Relaxed crystal structures

V3TcO6 (R3), relaxed in r2SCAN+U:
{"group": "R3", "cell": {"a": 4.982, "c": 14.362}, "sites": [["Tc", "3a", 0, 0, 0.346], ["V", "3a", 0, 0, 0.1579], ["V", "3a", 0, 0, 0.6596], ["V", "3a", 0, 0, 0.8473], ["O", "9b", 0.3172, 0.0057, 0.2522], ["O", "9b", 0.6837, -0.0005, 0.7544]]}

VTcO3 (R32), relaxed in r2SCAN+U:
{"group": "R32", "cell": {"a": 4.865, "c": 15.257}, "sites": [["Tc", "6c", 0, 0, 0.0917], ["V", "6c", 0, 0, 0.4086], ["O", "9d", 0.3168, 0, 0], ["O", "9e", 0.6756, 0, 0.5]]}

Cu2V4O9 (C2/c), relaxed in r2SCAN+U:
{"group": "C2/c", "cell": {"a": 8.794, "b": 4.94, "c": 13.899, "beta": 90.51}, "sites": [["Cu", "8f", 0.1598, 0.0187, 0.0283], ["V", "8f", 0.0029, 0.4744, 0.6453], ["V", "8f", 0.1711, 0.0161, 0.3183], ["O", "4e", 0, 0.8089, 0.25], ["O", "8f", 0.0188, 0.198, 0.4045], ["O", "8f", 0.152, 0.2896, 0.911], ["O", "8f", 0.1533, 0.3657, 0.2489], ["O", "8f", 0.1618, 0.3373, 0.5897]]}

CuVO3 (C2/c), relaxed in r2SCAN+U:
{"group": "C2/c", "cell": {"a": 10.202, "b": 8.26, "c": 5.985, "beta": 108.43}, "sites": [["Cu", "4e", 0, 0.9234, 0.25], ["Cu", "4e", 0, 0.2939, 0.25], ["V", "8f", 0.2899, 0.0946, 0.2699], ["O", "8f", 0.1155, 0.1113, 0.1865], ["O", "8f", 0.3515, 0.2778, 0.2573], ["O", "8f", 0.3539, 0.9628, 0.0809]]}

CuVO3 (P-1), relaxed in r2SCAN+U:
{"group": "P-1", "cell": {"a": 6.352, "b": 6.626, "c": 5.688, "alpha": 96.75, "beta": 103.51, "gamma": 80.56}, "sites": [["Cu", "2i", 0.069, 0.9149, 0.2691], ["Cu", "2i", 0.6997, 0.2667, 0.3351], ["V", "2i", 0.1491, 0.3976, 0.213], ["V", "2i", 0.6271, 0.7462, 0.2317], ["O", "2i", 0.0085, 0.2086, 0.2257], ["O", "2i", 0.7436, -0.0352, 0.3158], ["O", "2i", -0.0281, 0.6283, 0.1692], ["O", "2i", 0.368, 0.8067, 0.2514], ["O", "2i", 0.4027, 0.3233, 0.0967], ["O", "2i", 0.719, 0.5558, 0.4649]]}

CuVO3 (C2/c), relaxed in r2SCAN+U:
{"group": "C2/c", "cell": {"a": 11.013, "b": 9.37, "c": 5.745, "beta": 117.82}, "sites": [["Cu", "4e", 0, 0.1357, 0.25], ["Cu", "4e", 0, 0.8572, 0.25], ["V", "8f", 0.195, 0.4056, 0.2245], ["O", "8f", 0.1212, 0.2467, 0.1159], ["O", "8f", 0.1301, 0.1112, 0.6198], ["O", "8f", 0.1478, 0.474, 0.4587]]}
